Relaxed structures from a DFT study of a free-standing (101) film of 8 cation layers cut from polar orthorhombic (Pca21) ZrO2; polar axis c, with 1 × (O replaced by NH) on each face per 37 Å² cell

They can include metastable forms, forms that only their symmetry keeps from distorting, and reference structures, such as a clean host or a free molecule. Many lattices were held, and may come from another functional. Learned potentials proposed many of the starting structures, and made any amorphous part.

A film (2 H, 2 N, 30 O and 16 Zr atoms), relaxed in r2SCAN+rVV10:
50
Lattice="5.0622 0 0 0 7.3253 0 0 0 29.2" pbc="T T F"
H 2.792 2.268 6.985
N 2.117 2.028 7.712
O 4.508 3.004 7.781
O 2.348 5.725 7.926
Zr 1.339 0.141 8.233
Zr 0.996 4.066 8.282
O 4.957 5.936 8.302
Zr 3.629 2.192 9.468
O 0.256 1.048 9.686
O 2.638 0.199 9.798
O 2.404 3.917 9.772
Zr 3.622 5.634 9.808
O 4.958 3.92 10.142
O 4.758 6.41 11.371
O 2.737 2.104 11.473
Zr 1.275 0.342 11.608
O 2.355 5.633 11.644
Zr 1.395 3.727 11.75
O 0.288 2.033 12.253
O 2.416 0.267 13.312
O 0.276 4.544 13.286
Zr 3.729 5.767 13.307
O 2.684 3.723 13.485
Zr 3.737 1.882 13.563
O 4.892 0.062 13.93
O 2.701 5.725 15.096
O 4.826 2.618 15.151
Zr 1.354 3.878 15.194
O 2.428 1.81 15.336
Zr 1.353 -0.001 15.389
O 0.279 5.511 15.913
O 2.49 3.815 16.87
O 0.237 0.703 16.971
Zr 3.732 2.018 17.072
Zr 3.738 5.407 17.232
O 2.663 7.239 17.17
O 4.846 3.622 17.802
Zr 1.312 0.035 18.815
O 2.578 1.911 18.8
O 4.688 6.181 18.923
O 2.289 5.328 18.979
Zr 1.253 3.556 19.372
O 0.148 1.659 19.603
O 2.286 0.026 20.562
Zr 3.691 5.534 20.695
Zr 3.596 1.555 20.763
O 0.169 4.297 20.815
O 2.734 3.428 20.955
N 4.399 7.168 21.795
H 0.265 7.101 22.215

A film (2 H, 2 N, 30 O and 16 Zr atoms), relaxed in r2SCAN+rVV10:
50
Lattice="5.0622 0 0 0 7.3253 0 0 0 29" pbc="T T F"
H 2.788 2.262 7.021
N 2.114 2.024 7.748
O 4.507 2.997 7.814
O 2.344 5.723 7.962
Zr 1.335 0.138 8.27
Zr 0.992 4.062 8.317
O 4.954 5.932 8.335
Zr 3.626 2.188 9.503
O 0.251 1.042 9.724
O 2.634 0.196 9.835
O 2.402 3.914 9.807
Zr 3.618 5.632 9.841
O 4.956 3.916 10.175
O 4.758 6.402 11.403
O 2.734 2.102 11.51
Zr 1.268 0.34 11.65
O 2.355 5.63 11.681
Zr 1.394 3.727 11.783
O 0.284 2.035 12.285
O 2.422 0.264 13.349
O 0.277 4.543 13.321
Zr 3.732 5.764 13.34
O 2.682 3.723 13.523
Zr 3.736 1.884 13.597
O 4.905 0.061 13.947
O 2.713 5.726 15.139
O 4.829 2.617 15.179
Zr 1.352 3.878 15.233
Zr 1.359 -0.001 15.412
O 2.436 1.809 15.372
O 0.285 5.518 15.943
O 2.486 3.811 16.908
O 0.24 0.706 16.981
Zr 3.742 2.019 17.109
O 2.669 7.25 17.213
Zr 3.737 5.408 17.264
O 4.852 3.632 17.801
Zr 1.307 0.046 18.838
O 2.61 1.944 18.869
O 2.328 5.301 19.023
O 4.698 6.192 18.955
Zr 1.244 3.549 19.379
O 0.134 1.651 19.58
O 2.233 0.022 20.589
Zr 3.683 5.583 20.738
Zr 3.606 1.517 20.797
O 0.095 4.258 20.784
N 2.631 3.398 21.225
O 4.391 7.178 21.706
H 1.951 3.512 21.979

A film (2 H, 2 N, 30 O and 16 Zr atoms), relaxed in r2SCAN+rVV10:
50
Lattice="5.0622 0 0 0 7.3253 0 0 0 28.8" pbc="T T F"
H 3.376 5.868 6.998
N 2.583 5.888 7.633
O 4.793 2.979 7.836
O 0.138 5.8 8.088
Zr 1.388 0.214 8.247
Zr 1.299 4.108 8.279
O 2.224 2.099 8.37
O 4.634 0.587 9.177
Zr 3.93 2.434 9.617
Zr 3.896 5.922 9.635
O 2.627 4.229 9.923
O 2.102 7.076 10.02
O 0.118 4.133 10.062
O 2.643 2.068 11.423
O 4.619 6.521 11.487
O 0.118 1.962 11.583
Zr 1.401 3.784 11.739
Zr 1.368 0.297 11.896
O 2.086 5.628 12.327
O 4.609 4.11 12.795
Zr 3.915 2.142 13.279
Zr 3.919 5.922 13.405
O 2.644 0.455 13.581
O 0.113 0.325 13.696
O 2.084 3.214 13.662
O 4.615 2.699 15.134
O 2.644 5.588 15.1
O 0.113 5.458 15.214
Zr 1.388 7.318 15.391
Zr 1.383 3.771 15.517
O 2.079 1.803 15.999
O 4.617 0.286 16.467
Zr 3.899 5.616 16.899
Zr 3.932 2.129 17.058
O 2.649 3.952 17.212
O 2.089 6.718 17.309
O 0.112 3.844 17.373
O 2.648 1.779 18.734
O 4.633 6.165 18.775
O 0.095 1.684 18.874
Zr 1.399 3.48 19.18
Zr 1.364 7.317 19.159
O 2.102 5.327 19.617
O 4.753 3.815 20.423
Zr 3.83 1.802 20.518
Zr 3.919 5.7 20.548
O 2.668 0.112 20.707
O 2.26 2.932 20.959
N 0.051 0.022 21.168
H 0.843 0.04 21.802
